Relaxed structures from a DFT study of a free-standing (101) film of 8 cation layers cut from polar orthorhombic (Pca21) ZrO2; polar axis c, with 1 × (3 O replaced by 2 N) on each face per 37 Å² cell, faces named by its polarization as cut

They can include metastable forms, forms that only their symmetry keeps from distorting, and reference structures, such as a clean host or a free molecule. Many lattices were held, and may come from another functional. Learned potentials proposed many of the starting structures, and made any amorphous part.

A film (4 N, 26 O and 16 Zr atoms), relaxed in r2SCAN+rVV10:
46
Lattice="5.0622 0 0 0 7.3253 0 0 0 27.1" pbc="T T F"
O 2.099 2.159 7.031
O 4.711 2.234 6.981
N 0.063 5.874 7.251
Zr 0.844 3.91 7.373
Zr 0.856 0.509 7.45
O 2.636 4.324 8.25
Zr 3.399 2.202 8.613
N 2.345 0.218 8.857
Zr 3.725 5.943 8.934
O 4.838 0.666 9.132
O 0.06 3.608 9.167
O 2.777 2.724 10.532
O 4.996 5.821 10.561
Zr 1.205 0.189 10.772
O 2.447 5.577 10.789
Zr 1.129 3.936 10.974
O 0.377 1.975 11.432
O 2.946 0.461 11.949
Zr 3.673 2.256 12.536
Zr 3.692 5.828 12.454
O 4.928 4.136 12.649
O 2.392 3.924 12.814
O 0.429 6.927 12.759
O 4.934 2.002 14.225
O 2.966 6.301 14.264
O 2.401 1.797 14.407
Zr 1.127 3.661 14.497
Zr 1.154 0.118 14.573
O 0.412 5.481 15.076
O 2.849 3.958 15.632
Zr 3.628 1.977 16.129
Zr 3.753 5.701 16.214
O 5.013 0.38 16.261
O 2.498 0.043 16.415
O 0.146 3.31 16.528
N 2.487 2.165 17.931
O 2.299 5.288 17.927
Zr 1.341 0.124 18.112
O 4.86 5.788 18.155
Zr 0.941 3.643 18.408
O 0.082 1.571 18.841
Zr 3.378 5.414 19.599
Zr 3.378 2.025 19.702
N 2.608 0.026 19.84
O 4.674 3.82 19.926
O 2.211 3.768 20.119

A film (4 N, 26 O and 16 Zr atoms), relaxed in r2SCAN+rVV10:
46
Lattice="5.0622 0 0 0 7.3253 0 0 0 27.6" pbc="T T F"
O 4.828 2.325 7.015
O 2.218 2.201 7.218
N 0.134 6.003 7.324
Zr 0.891 0.628 7.513
Zr 0.919 4.046 7.482
O 2.682 4.48 8.33
Zr 3.537 2.437 8.72
O 2.347 0.13 8.963
Zr 3.973 5.916 9.117
O 4.853 0.762 9.163
N 5.043 3.933 9.274
O 2.372 2.445 10.381
Zr 1.355 0.479 10.821
O 2.604 5.521 10.947
O 0.069 6.13 10.876
Zr 1.146 3.994 11.066
O 0.18 2.027 11.515
O 2.722 0.495 12.282
Zr 3.711 5.845 12.665
O 0.024 4.278 12.81
O 2.544 3.625 12.886
Zr 3.913 2.04 13.023
O 4.986 0.038 13.347
O 2.457 5.903 14.256
Zr 1.382 3.901 14.578
O 0.01 2.321 14.716
O 2.553 1.665 14.789
Zr 1.18 0.096 14.938
O 0.192 5.446 15.321
O 2.711 3.913 16.086
Zr 3.677 1.948 16.535
O 0.075 0.424 16.654
O 2.601 7.138 16.725
Zr 3.885 5.461 16.779
O 4.901 3.496 17.224
N 2.514 2.007 18.329
O 2.325 5.179 18.437
Zr 1.444 0.024 18.485
O 4.879 5.814 18.635
Zr 1.008 3.504 18.883
O 0.156 1.46 19.279
Zr 3.453 1.895 20.12
Zr 3.427 5.315 20.088
N 2.665 7.263 20.279
O 4.752 3.741 20.384
O 2.3 3.62 20.585

A film (4 N, 26 O and 16 Zr atoms), relaxed in r2SCAN+rVV10:
46
Lattice="5.0622 0 0 0 7.3253 0 0 0 27.5" pbc="T T F"
O 2.157 2.207 7.05
O 4.786 2.329 7.015
N 0.095 5.918 7.291
Zr 0.908 0.553 7.446
Zr 0.885 3.991 7.455
O 2.645 4.385 8.344
Zr 3.424 2.24 8.618
N 2.401 0.189 8.844
Zr 3.853 5.953 9.049
O 4.891 0.744 9.106
O 5.029 3.819 9.257
O 2.396 2.473 10.363
Zr 1.352 0.424 10.705
O 0.029 6.056 10.754
O 2.553 5.544 10.89
Zr 1.148 3.967 11.042
O 0.179 2.022 11.437
O 2.701 0.484 12.218
Zr 3.692 5.854 12.601
O 5.057 4.269 12.743
O 2.507 3.642 12.808
Zr 3.885 2.034 12.907
O 4.979 0.028 13.244
O 2.455 5.905 14.201
Zr 1.348 3.89 14.516
O 5.043 2.305 14.613
O 2.523 1.686 14.705
Zr 1.166 0.106 14.841
O 0.172 5.454 15.225
O 2.691 3.918 16.009
Zr 3.66 1.954 16.441
O 0.059 0.428 16.556
O 2.587 7.162 16.635
Zr 3.859 5.477 16.678
O 4.901 3.504 17.105
N 2.493 2.025 18.235
O 2.302 5.199 18.339
Zr 1.422 0.042 18.389
O 4.857 5.823 18.533
Zr 0.987 3.522 18.779
O 0.13 1.477 19.171
Zr 3.431 1.914 20.022
Zr 3.405 5.333 19.989
N 2.644 7.281 20.183
O 4.73 3.755 20.282
O 2.277 3.639 20.485
